Relaxed structures from a DFT study of interstitial H in amorphous InGaZnO4

They can include metastable forms and reference structures, such as a clean host or a free molecule. Learned potentials proposed many of the starting structures, and made any amorphous part.

A periodic cell (Ga24HIn24O96Zn24, charge +1), relaxed in r2SCAN:
169
Lattice="12.9211 0 0 0 12.9211 0 0 0 12.9211" pbc="T T T"
Zn 11.919 5.207 0.04
O 3.629 12.246 0.072
Ga 8.867 6.84 0.157
O 9.039 11.483 0.249
O 8.358 3.712 0.271
In 3.774 4.607 0.476
O 2.842 6.694 0.504
Ga 9.956 0.094 0.599
O 5.917 7.853 0.629
Ga 4.096 8.156 0.829
O 1.237 11.164 0.888
O 11.405 9.747 1.032
O 5.842 4.839 1.127
O 6.484 1.488 1.157
O 3.511 2.364 1.318
In 7.489 9.813 1.282
O 0.544 2.556 1.422
In 12.014 7.829 1.407
O 9.62 1.67 1.466
O 12.869 5.917 1.539
Ga 12.475 11.115 1.529
Ga 7.945 2.494 1.622
O 11.465 12.679 1.592
O 3.595 9.64 1.752
O 8.138 6.518 1.859
In 11.483 2.704 2.021
Ga 6.233 6.472 1.991
In 2.926 11.561 2.039
Zn 1.728 6.193 2.146
Ga 2.045 3.036 2.305
Zn 4.958 1.455 2.392
O 2.905 4.709 2.41
O 4.5 7.249 2.61
O 0.686 8.573 2.788
O 6.127 10.028 2.835
O 10.799 4.428 2.886
O 8.815 9.944 2.967
Zn 9.377 5.668 3.081
O 3.779 0.098 3.159
O 10.77 7.3 3.168
O 8.139 3.036 3.332
H 0.676 7.741 3.347
O 12.538 11.084 3.399
Zn 12.169 5.504 3.71
In 4.215 9.176 3.695
O 4.991 2.803 3.761
In 11.221 12.658 3.829
O 11.57 1.817 3.948
O 6.22 5.91 3.933
Ga 9.84 8.698 3.897
O 9.13 0.28 4.039
Zn 4.041 5.98 3.994
O 1.885 2.722 4.092
O 0.97 6.366 4.052
Ga 0.792 9.912 4.138
O 2.5 10.653 4.056
Zn 9.603 2.228 4.349
Ga 7.247 9.749 4.259
In 6.634 3.885 4.377
O 8.172 8.193 4.692
Ga 3.549 3.001 4.877
O 8.672 5.339 4.966
In 2.948 12.729 5.048
O 3.361 7.681 5.132
O 0.928 0.236 5.174
Ga 7.415 6.67 5.209
Ga 7.865 12.773 5.245
O 5.52 9.444 5.319
O 10.654 9.504 5.336
In 0.212 2.432 5.358
O 3.805 4.741 5.419
O 6.1 0.174 5.485
O 12.071 4.402 5.479
Ga 1.596 7.293 5.5
O 7.779 10.906 5.63
O 0.591 8.858 5.68
O 11.246 12.37 5.881
O 3.586 1.606 6.089
O 9.568 2.748 6.197
O 6.364 3.476 6.35
In 10.127 4.75 6.452
In 9.782 11.069 6.481
Zn 4.704 8.032 6.609
In 5.624 11.183 6.637
O 3.567 11.627 6.691
Ga 12.871 12.651 6.671
O 6.497 6.889 6.794
In 11.755 8.567 6.916
In 5.69 1.612 7.005
O 1.598 3.572 6.987
O 10.551 6.86 6.996
O 8.642 12.882 6.986
Zn 0.095 4.896 7.117
O 1.285 6.454 7.139
O 12.9 1.483 7.263
In 3.058 5.08 7.299
Zn 6.678 5.011 7.438
Ga 9.093 1.665 7.552
O 0.434 11.184 7.628
Zn 2.357 1.952 7.784
Zn 2.27 10.778 7.756
O 3.91 6.856 7.988
O 5.444 9.578 8.018
O 8.623 5.149 8.054
O 10.705 10.113 8.057
O 5.808 12.604 8.227
O 11.55 4.305 8.258
Ga 9.361 6.83 8.439
Zn 6.654 8.126 8.417
O 4.361 2.044 8.549
O 7.528 2.005 8.537
Zn 12.059 2.384 8.716
Zn 1.712 7.677 8.736
O 2.728 9.293 8.838
O 10.31 1.532 8.896
O 8.444 8.361 8.867
O 12.744 8.371 8.939
O 2.145 0.493 9.089
O 6.018 4.882 9.205
Zn 7.372 0.134 9.268
O 3.163 4.41 9.305
In 12.398 10.47 9.431
In 4.194 0.136 9.529
Zn 9.413 9.873 9.523
Zn 7.896 3.777 9.573
Ga 4.384 9.523 9.576
In 4.439 6.244 9.94
O 10.335 6.526 9.941
O 8.935 11.833 9.915
O 11.961 12.538 9.942
Ga 11.038 4.812 9.962
In 4.87 3.322 10.114
Ga 10.273 0.24 10.167
O 5.501 8.092 10.205
Ga 0.809 0.096 10.306
O 0.193 2.786 10.276
O 2.222 6.62 10.422
In 1.444 4.485 10.491
O 4.139 11.139 10.472
O 1.129 11.158 10.519
O 9.641 3.784 10.556
O 10.883 9.597 10.817
In 11.802 7.632 10.87
O 12.493 5.441 11.009
O 6.57 12.863 11.109
O 4.401 1.528 11.226
O 6.754 3.156 11.209
O 4.824 4.992 11.618
Zn 7.905 11.558 11.614
O 9.901 1.017 11.831
Zn 6.71 8.155 11.78
O 7.618 6.229 11.86
O 1.018 0.733 12.009
Ga 1.968 7.533 11.996
O 3.272 8.877 12.044
In 2.354 10.744 12.044
Zn 5.232 11.622 12.083
Zn 6.258 1.514 12.164
Ga 9.696 2.91 12.159
O 2.202 3.616 12.23
Zn 0.198 2.508 12.287
O 0.291 8.104 12.329
O 6.566 10.3 12.337
Ga 6.764 4.673 12.373
In 2.859 1.397 12.565
Zn 10.119 9.877 12.576
O 8.578 8.662 12.77
O 11.371 3.342 12.859
O 10.696 6.79 12.864

A periodic cell (Ga24HIn24O96Zn24, charge +1), relaxed in HSE06:
169
Lattice="12.9211 0 0 0 12.9211 0 0 0 12.9211" pbc="T T T"
Zn 11.906 5.226 0.042
O 3.618 12.23 0.061
Ga 8.853 6.852 0.17
O 9.052 11.49 0.249
O 8.345 3.683 0.26
In 3.762 4.619 0.463
O 2.837 6.7 0.51
Ga 9.967 0.099 0.601
O 5.883 7.826 0.622
Ga 4.081 8.155 0.846
O 1.241 11.181 0.899
O 11.43 9.745 1.017
O 5.821 4.84 1.109
O 6.485 1.485 1.159
O 3.486 2.322 1.315
In 7.514 9.855 1.292
O 0.524 2.548 1.417
In 12.002 7.83 1.413
O 9.627 1.667 1.476
O 12.857 5.932 1.548
Ga 12.48 11.113 1.54
Ga 7.948 2.482 1.625
O 11.463 12.667 1.595
O 3.599 9.636 1.776
O 8.121 6.497 1.857
In 11.479 2.717 2.022
Ga 6.22 6.465 1.982
In 2.931 11.552 2.04
Zn 1.719 6.179 2.152
Ga 2.034 3.016 2.288
Zn 4.947 1.451 2.392
O 2.881 4.684 2.37
O 4.507 7.249 2.632
O 0.661 8.575 2.798
O 6.142 10.025 2.825
O 10.801 4.43 2.884
O 8.821 9.96 2.978
Zn 9.376 5.67 3.087
O 3.79 0.065 3.165
O 10.755 7.311 3.16
O 8.125 3.031 3.335
H 0.668 7.744 3.349
O 12.531 11.089 3.405
Zn 12.166 5.513 3.714
In 4.221 9.184 3.703
O 4.97 2.804 3.759
In 11.216 12.667 3.815
O 11.573 1.815 3.939
O 6.226 5.882 3.937
Ga 9.825 8.697 3.899
O 9.137 0.282 4.05
Zn 4.07 6.002 4.037
O 1.873 2.726 4.082
O 0.973 6.384 4.056
Ga 0.784 9.913 4.137
O 2.49 10.646 4.05
Ga 7.244 9.758 4.259
Zn 9.602 2.232 4.355
In 6.615 3.862 4.371
O 8.147 8.185 4.656
Ga 3.53 3.007 4.874
O 8.692 5.353 4.979
In 2.952 12.733 5.041
O 3.362 7.698 5.144
O 0.95 0.248 5.186
Ga 7.418 6.661 5.202
In 0.208 2.431 5.347
O 5.518 9.475 5.31
Ga 7.884 12.765 5.26
O 3.784 4.74 5.429
O 10.632 9.471 5.353
O 6.128 0.178 5.514
O 12.066 4.397 5.476
Ga 1.597 7.306 5.503
O 7.793 10.904 5.631
O 0.578 8.861 5.684
O 11.267 12.329 5.849
O 3.596 1.609 6.08
O 9.569 2.748 6.207
O 6.364 3.474 6.342
In 10.127 4.745 6.461
In 9.799 11.059 6.468
Zn 4.709 8.039 6.617
In 5.621 11.195 6.635
O 3.573 11.623 6.663
Ga 12.869 12.66 6.659
O 6.504 6.892 6.784
In 11.746 8.556 6.919
In 5.695 1.619 7.007
O 1.603 3.568 6.987
O 10.566 6.85 7.014
O 8.681 12.869 6.982
Zn 0.098 4.89 7.104
O 1.291 6.455 7.135
O 12.86 1.492 7.233
In 3.045 5.082 7.307
Zn 6.681 5.012 7.438
Ga 9.112 1.651 7.556
O 0.442 11.221 7.649
Zn 2.269 10.771 7.72
Zn 2.389 1.959 7.779
O 3.923 6.834 7.987
O 5.464 9.579 8.002
O 10.716 10.116 8.046
O 8.625 5.149 8.058
O 5.799 12.605 8.229
O 11.552 4.313 8.256
Zn 6.672 8.128 8.415
O 4.378 2.045 8.55
O 7.545 1.992 8.529
Ga 9.377 6.816 8.452
Zn 12.064 2.391 8.708
Zn 1.709 7.681 8.745
O 2.75 9.286 8.791
O 10.32 1.518 8.904
O 8.461 8.348 8.869
O 12.743 8.38 8.938
O 2.155 0.504 9.096
O 6.004 4.876 9.198
Zn 7.365 0.13 9.273
O 3.147 4.407 9.306
In 12.4 10.466 9.424
In 4.198 0.144 9.531
Ga 4.391 9.53 9.546
Zn 9.427 9.873 9.511
Zn 7.906 3.764 9.575
In 4.444 6.245 9.932
O 10.358 6.514 9.944
O 8.937 11.835 9.928
Ga 11.068 4.802 9.97
O 11.967 12.522 9.958
In 4.861 3.332 10.111
Ga 10.283 0.233 10.175
O 5.489 8.1 10.198
Ga 0.823 0.061 10.295
O 0.158 2.85 10.282
O 2.232 6.628 10.428
O 4.144 11.139 10.446
In 1.451 4.496 10.51
O 1.13 11.134 10.525
O 9.658 3.782 10.557
O 10.888 9.591 10.812
In 11.803 7.635 10.868
O 12.505 5.458 11.02
O 6.564 12.869 11.118
O 4.395 1.533 11.216
O 6.737 3.17 11.202
O 4.808 4.996 11.606
Zn 7.903 11.58 11.631
O 9.915 1.018 11.837
Zn 6.687 8.167 11.8
O 7.612 6.234 11.875
O 1.033 0.747 11.973
Ga 1.966 7.536 12.003
O 3.244 8.892 12.076
In 2.34 10.746 12.059
Zn 5.225 11.606 12.063
Zn 6.254 1.528 12.163
Ga 9.702 2.913 12.159
O 2.211 3.616 12.23
Zn 0.189 2.507 12.279
O 0.284 8.086 12.321
Ga 6.757 4.678 12.37
O 6.574 10.308 12.358
In 2.861 1.389 12.551
Zn 10.127 9.868 12.579
O 8.571 8.673 12.803
O 11.364 3.354 12.868
O 10.679 6.803 12.875

A periodic cell (Ga24HIn24O96Zn24, charge +1), relaxed in r2SCAN:
169
Lattice="12.9211 0 0 0 12.9211 0 0 0 12.9211" pbc="T T T"
O 10.745 6.858 0.01
O 3.617 12.307 0.054
Zn 11.888 5.218 0.168
Ga 8.914 6.836 0.222
O 9.042 11.467 0.248
O 8.353 3.691 0.275
In 3.731 4.697 0.478
O 2.876 6.756 0.478
Ga 9.946 0.072 0.611
O 5.984 7.875 0.666
Ga 4.146 8.172 0.81
O 1.241 11.263 0.846
O 11.443 9.765 1.006
O 5.83 4.863 1.124
O 6.448 1.5 1.164
O 3.478 2.464 1.314
In 12.284 7.919 1.311
In 7.419 9.813 1.285
O 0.545 2.593 1.417
O 9.576 1.621 1.512
Ga 12.493 11.141 1.512
Ga 7.922 2.474 1.613
O 0.012 5.941 1.579
O 11.469 12.698 1.618
O 3.66 9.687 1.682
O 8.196 6.43 1.915
In 11.48 2.603 2.008
Ga 6.258 6.465 2.018
In 2.934 11.573 2.018
Ga 2.014 3.173 2.304
Zn 1.725 6.527 2.337
Zn 4.891 1.478 2.359
O 2.853 4.849 2.404
O 4.52 7.264 2.612
O 0.978 8.458 2.618
O 10.842 4.434 2.749
O 6.079 10.068 2.856
Zn 9.124 5.144 3.044
O 8.761 10.03 2.958
O 3.741 0.119 3.147
O 8.177 3.183 3.289
O 11.047 7.635 3.297
O 12.532 10.974 3.377
Zn 12.288 5.295 3.629
In 4.17 9.163 3.674
O 4.962 2.769 3.771
O 11.54 1.766 3.948
O 6.236 5.883 3.929
H 11.805 7.815 3.879
Ga 9.765 8.846 3.918
Ga 0.851 9.731 3.949
In 11.244 12.588 3.858
Zn 3.961 5.947 3.954
O 2.504 10.627 4.017
O 9.107 0.248 4.058
O 1.872 2.731 4.069
O 1.011 6.057 4.194
Ga 7.167 9.752 4.283
Zn 9.576 2.155 4.37
In 6.564 3.858 4.406
O 8.128 8.181 4.588
Ga 3.513 2.984 4.892
O 8.679 5.303 4.998
In 2.92 12.693 5.027
O 0.89 0.205 5.138
O 3.303 7.654 5.097
Ga 7.444 6.651 5.191
Ga 7.823 12.736 5.247
In 0.212 2.389 5.343
O 5.47 9.417 5.329
O 12.025 4.293 5.449
O 3.884 4.709 5.428
Ga 1.524 7.237 5.447
O 10.558 9.546 5.404
O 6.063 0.148 5.484
O 0.446 8.751 5.53
O 7.736 10.878 5.662
O 11.228 12.381 5.916
O 3.554 1.57 6.082
O 9.53 2.718 6.193
O 6.406 3.422 6.375
In 10.125 4.718 6.484
Zn 4.699 7.986 6.564
In 9.747 11.107 6.563
In 5.595 11.166 6.662
O 3.54 11.607 6.678
Ga 12.882 12.604 6.667
O 6.524 6.883 6.772
O 1.606 3.561 6.932
In 11.713 8.561 6.933
In 5.657 1.584 7.01
Zn 0.093 4.884 7.039
O 10.506 6.855 7.006
O 8.586 12.874 6.995
O 1.274 6.449 7.148
O 0.06 1.435 7.28
In 3.042 5.087 7.273
Zn 6.682 4.999 7.434
Ga 9.056 1.655 7.564
O 0.433 11.146 7.641
Zn 2.337 1.936 7.762
Zn 2.277 10.766 7.784
O 3.92 6.856 7.952
O 8.604 5.1 8.079
O 5.494 9.587 8.056
O 10.681 10.109 8.098
O 11.545 4.299 8.191
O 5.78 12.613 8.239
Zn 6.695 8.119 8.392
O 4.335 2.053 8.546
Ga 9.408 6.735 8.526
O 7.525 1.994 8.579
Zn 12.04 2.369 8.628
Zn 1.714 7.695 8.699
O 10.325 1.466 8.854
O 12.74 8.368 8.921
O 2.762 9.29 8.855
O 8.463 8.256 8.98
O 2.128 0.503 9.112
O 5.987 4.897 9.187
Zn 7.352 0.125 9.287
O 3.129 4.413 9.286
In 12.384 10.431 9.457
In 4.18 0.162 9.557
Zn 7.951 3.769 9.584
Ga 4.418 9.521 9.609
Zn 9.396 9.823 9.558
In 4.453 6.262 9.911
O 8.923 11.815 9.92
Ga 11.264 4.645 10.033
O 10.451 6.372 9.952
O 11.951 12.499 9.963
In 4.859 3.345 10.104
Ga 10.266 0.222 10.175
O 5.537 8.083 10.214
Ga 0.805 0.024 10.307
O 12.769 3.143 10.274
O 2.271 6.668 10.389
O 9.705 3.741 10.539
In 1.452 4.596 10.504
O 1.13 11.123 10.542
O 4.144 11.158 10.475
O 10.872 9.554 10.839
In 11.801 7.599 10.895
O 6.57 12.884 11.132
O 4.387 1.569 11.238
O 6.756 3.185 11.198
O 12.577 5.556 11.161
O 4.81 5.012 11.615
Zn 7.9 11.559 11.623
O 9.908 1.004 11.846
Zn 6.757 8.109 11.777
O 0.981 0.888 11.9
O 7.666 6.221 11.907
Ga 2.029 7.579 11.961
O 3.357 8.903 11.989
Ga 9.69 2.906 12.145
In 2.392 10.733 12.05
Zn 5.229 11.654 12.094
Zn 6.242 1.55 12.158
O 2.162 3.645 12.202
Zn 0.176 2.631 12.265
O 0.372 8.229 12.254
O 6.55 10.315 12.337
Ga 6.753 4.686 12.376
In 2.825 1.457 12.574
Zn 10.106 9.841 12.604
O 8.565 8.649 12.825
O 11.337 3.353 12.893

A periodic cell (Ga24HIn24O96Zn24, charge +1), relaxed in HSE06:
169
Lattice="12.9211 0 0 0 12.9211 0 0 0 12.9211" pbc="T T T"
O 10.729 6.867 0.007
O 3.612 12.295 0.05
Zn 11.882 5.237 0.152
Ga 8.902 6.845 0.229
O 9.068 11.48 0.242
O 8.342 3.666 0.262
In 3.72 4.708 0.468
O 2.877 6.76 0.481
Ga 9.967 0.08 0.609
O 5.966 7.873 0.673
Ga 4.135 8.172 0.832
O 1.25 11.265 0.858
O 11.468 9.768 0.988
O 5.809 4.87 1.102
O 6.45 1.503 1.167
O 3.462 2.442 1.309
In 12.275 7.922 1.306
In 7.409 9.809 1.296
O 0.535 2.6 1.423
O 9.59 1.625 1.514
Ga 12.502 11.139 1.52
Ga 7.931 2.464 1.615
O 12.905 5.951 1.585
O 11.475 12.692 1.62
O 3.659 9.676 1.717
O 8.181 6.414 1.909
In 11.481 2.623 2.012
Ga 6.248 6.456 2.015
In 2.94 11.557 2.021
Ga 2.014 3.162 2.299
Zn 1.7 6.518 2.332
Zn 4.884 1.474 2.362
O 2.841 4.841 2.383
O 4.528 7.257 2.629
O 0.948 8.458 2.625
O 10.833 4.423 2.773
O 6.079 10.059 2.858
O 8.749 10.02 2.958
O 3.746 0.092 3.148
Zn 9.113 5.14 3.055
O 8.161 3.177 3.292
O 11.032 7.651 3.288
O 12.529 10.983 3.38
Zn 12.28 5.301 3.642
In 4.17 9.161 3.69
O 4.941 2.772 3.771
In 11.244 12.601 3.841
O 11.551 1.765 3.939
O 6.248 5.851 3.925
H 11.792 7.835 3.86
Ga 9.746 8.839 3.922
Zn 3.95 5.937 3.957
Ga 0.842 9.733 3.95
O 2.495 10.618 4.015
O 9.117 0.253 4.066
O 1.866 2.738 4.067
O 1.01 6.064 4.197
Ga 7.16 9.752 4.286
Zn 9.585 2.162 4.376
In 6.547 3.836 4.401
O 8.106 8.172 4.572
Ga 3.499 2.986 4.901
O 8.698 5.314 5.011
In 2.925 12.695 5.021
O 3.297 7.659 5.097
O 0.914 0.219 5.151
Ga 7.443 6.638 5.184
In 0.213 2.389 5.338
O 5.465 9.432 5.33
Ga 7.842 12.728 5.254
O 3.869 4.706 5.439
Ga 1.519 7.244 5.447
O 10.536 9.513 5.417
O 6.09 0.151 5.51
O 12.023 4.283 5.455
O 0.437 8.752 5.536
O 7.746 10.876 5.655
O 11.25 12.343 5.883
O 3.565 1.567 6.079
O 9.534 2.717 6.204
O 6.403 3.415 6.365
In 10.127 4.712 6.493
In 9.766 11.097 6.546
Zn 4.7 7.978 6.559
O 3.55 11.601 6.65
In 5.595 11.175 6.661
Ga 12.882 12.614 6.657
O 6.527 6.879 6.763
O 1.616 3.558 6.932
In 11.705 8.551 6.935
In 5.66 1.587 7.013
Zn 0.098 4.877 7.033
O 10.524 6.843 7.022
O 8.624 12.858 6.986
O 1.278 6.45 7.144
O 0.031 1.445 7.259
In 3.033 5.091 7.279
Zn 6.686 4.993 7.437
Ga 9.074 1.637 7.564
O 0.441 11.181 7.659
Zn 2.356 1.939 7.761
Zn 2.278 10.768 7.756
O 3.923 6.844 7.95
O 5.521 9.599 8.05
O 8.607 5.098 8.086
O 10.693 10.115 8.085
O 11.548 4.304 8.193
O 5.771 12.618 8.241
Zn 6.708 8.122 8.384
O 4.351 2.055 8.55
Ga 9.417 6.726 8.531
O 7.544 1.979 8.57
Zn 12.037 2.377 8.627
Zn 1.714 7.701 8.705
O 2.781 9.291 8.818
O 10.33 1.455 8.863
O 12.74 8.381 8.916
O 8.476 8.252 8.968
O 2.139 0.507 9.116
O 5.96 4.898 9.176
Zn 7.345 0.119 9.294
O 3.109 4.412 9.286
Zn 9.411 9.824 9.547
In 12.388 10.436 9.452
In 4.183 0.173 9.56
Zn 7.966 3.748 9.585
Ga 4.427 9.534 9.578
In 4.451 6.267 9.903
O 8.923 11.82 9.934
Ga 11.274 4.647 10.032
O 10.466 6.373 9.951
O 11.958 12.492 9.977
In 4.846 3.358 10.099
Ga 10.274 0.215 10.183
O 5.52 8.091 10.21
Ga 0.815 0.014 10.302
O 12.782 3.157 10.271
O 2.278 6.675 10.396
O 9.72 3.742 10.544
In 1.457 4.602 10.519
O 1.128 11.117 10.55
O 4.148 11.162 10.456
O 10.878 9.549 10.833
In 11.801 7.603 10.89
O 6.565 12.893 11.142
O 4.379 1.577 11.23
O 6.74 3.202 11.188
O 12.583 5.56 11.152
O 4.791 5.016 11.603
Zn 7.9 11.585 11.648
O 9.925 1.01 11.849
Zn 6.735 8.115 11.79
O 1.003 0.894 11.884
O 7.655 6.228 11.918
Ga 2.03 7.585 11.967
O 3.331 8.923 12.028
Ga 9.703 2.909 12.148
In 2.382 10.746 12.056
Zn 5.225 11.644 12.077
Zn 6.238 1.567 12.157
O 2.165 3.652 12.209
Zn 0.179 2.628 12.265
O 0.363 8.198 12.252
Ga 6.744 4.691 12.37
O 6.559 10.325 12.359
In 2.833 1.451 12.568
Zn 10.109 9.838 12.609
O 8.558 8.656 12.848
O 11.341 3.362 12.899

A periodic cell (Ga24HIn24O96Zn24, charge -1), relaxed in r2SCAN:
169
Lattice="12.9211 0 0 0 12.9211 0 0 0 12.9211" pbc="T T T"
Zn 12.027 5.187 0.021
O 3.659 12.296 0.059
Ga 8.929 6.811 0.183
O 9.027 11.483 0.214
O 8.406 3.732 0.289
O 3.049 6.884 0.306
In 3.744 4.715 0.439
Ga 9.941 0.086 0.55
O 6.079 7.858 0.773
O 1.24 11.175 0.807
Ga 4.266 8.061 1.03
O 11.451 9.686 0.979
O 5.838 4.883 1.131
O 6.485 1.545 1.186
O 3.537 2.491 1.321
In 7.429 9.766 1.312
O 0.572 2.408 1.401
In 12.137 7.796 1.443
O 9.62 1.645 1.452
O 0.072 5.885 1.499
Ga 12.493 11.064 1.495
Ga 7.968 2.531 1.649
O 11.441 12.612 1.552
O 3.7 9.622 1.684
O 8.238 6.413 1.879
In 11.502 2.641 2.005
In 2.95 11.517 1.97
Ga 6.366 6.381 2.126
Ga 1.99 3.183 2.222
O 2.753 4.873 2.239
Zn 4.934 1.515 2.425
Zn 1.714 6.533 2.379
O 0.952 8.421 2.597
O 4.585 7.233 2.746
O 10.946 4.437 2.8
O 8.807 10.028 2.922
O 6.092 10.071 2.905
O 3.709 0.123 3.086
Zn 9.484 5.6 3.117
O 10.787 7.346 3.129
O 8.272 3.184 3.301
O 12.545 10.97 3.352
Zn 12.31 5.414 3.679
In 11.102 12.544 3.747
O 5.077 2.832 3.838
Ga 9.818 8.737 3.809
In 4.221 9.219 3.762
O 11.544 1.718 3.891
Ga 0.824 9.691 3.935
O 1.857 2.829 4.015
O 2.509 10.598 3.977
O 9.046 0.237 4.091
O 6.326 5.836 4.054
O 1.079 6.062 4.231
Zn 4.228 6.117 4.262
Ga 7.225 9.793 4.312
Zn 9.569 2.151 4.418
O 8.109 8.162 4.461
In 6.805 3.741 4.622
Ga 3.515 3.043 4.795
O 8.805 5.319 4.999
In 3.02 12.631 5.027
O 0.999 0.249 5.106
O 3.289 7.753 5.232
Ga 7.647 0.015 5.284
In 0.184 2.38 5.267
Ga 7.568 6.669 5.265
O 10.526 9.548 5.307
O 3.864 4.719 5.448
O 5.483 9.364 5.426
O 5.78 12.717 5.367
O 12.114 4.352 5.479
Ga 1.512 7.264 5.482
O 0.464 8.782 5.558
O 7.734 10.93 5.658
O 7.301 1.944 5.756
O 11.227 12.375 5.795
O 3.564 1.615 5.984
O 9.872 2.726 6.237
H 6.236 4.217 6.379
In 9.694 11.166 6.443
In 10.227 4.763 6.5
Ga 12.879 12.624 6.534
In 5.55 11.089 6.708
In 5.592 1.422 6.829
O 3.465 11.595 6.778
Zn 4.159 8.417 6.945
In 11.668 8.653 6.861
O 1.67 3.603 6.967
O 10.485 6.921 7.001
O 7.205 6.986 7.027
O 8.535 12.873 7.047
Zn 0.19 4.889 7.052
O 12.92 1.456 7.191
O 1.362 6.474 7.203
In 3.115 5.112 7.315
Ga 8.918 1.74 7.424
O 0.328 11.145 7.511
Zn 2.373 1.96 7.65
Zn 6.791 5.16 7.55
O 4.313 6.702 7.9
O 10.599 10.168 8.031
O 8.76 5.04 8.148
Zn 2.164 10.995 8.075
O 5.36 9.63 8.215
O 5.818 12.628 8.193
O 11.672 4.32 8.273
O 4.442 2.113 8.417
Ga 9.223 6.877 8.398
Zn 6.586 8.219 8.437
O 2.831 9.148 8.5
O 7.502 2.077 8.607
Zn 11.946 2.365 8.569
O 10.211 1.544 8.801
Zn 1.536 7.737 8.786
O 2.199 0.53 8.921
O 12.657 8.462 8.926
O 8.355 8.353 9.124
Zn 7.4 0.162 9.212
O 3.198 4.391 9.318
O 6.127 4.904 9.279
In 12.299 10.59 9.373
In 4.226 0.216 9.469
Zn 9.367 9.897 9.539
Zn 7.976 3.734 9.621
Ga 4.173 9.472 9.819
Ga 11.004 4.875 9.902
O 10.355 6.585 9.864
O 8.918 11.861 9.921
In 4.978 3.312 10.048
In 4.453 6.229 9.957
O 11.941 12.621 9.996
Ga 10.227 0.307 10.114
Ga 0.765 0.443 10.113
O 1.23 11.291 10.095
O 0.277 2.438 10.162
O 2.234 6.635 10.343
O 5.431 8.074 10.329
In 1.429 4.389 10.413
O 4.09 11.268 10.405
O 9.702 3.798 10.59
O 10.878 9.67 10.822
O 12.52 5.31 10.947
In 11.754 7.687 10.88
O 6.555 12.866 11.096
O 4.412 1.575 11.166
O 6.792 3.144 11.26
O 3.079 9.175 11.509
O 4.832 4.938 11.61
Zn 7.876 11.548 11.599
O 9.882 1.042 11.809
Zn 6.759 8.106 11.796
O 1.195 0.593 11.922
O 7.647 6.218 11.894
Ga 2.045 7.685 11.873
In 2.208 11.077 11.859
Zn 5.21 11.597 12.029
Zn 6.285 1.499 12.18
Ga 9.742 2.924 12.185
O 2.122 3.579 12.196
Zn 0.261 2.406 12.295
O 0.32 8.055 12.26
O 6.545 10.281 12.346
Ga 6.782 4.667 12.402
In 2.937 1.449 12.59
Zn 10.099 9.871 12.601
O 11.451 3.293 12.84
O 10.754 6.76 12.825
O 8.595 8.634 12.81
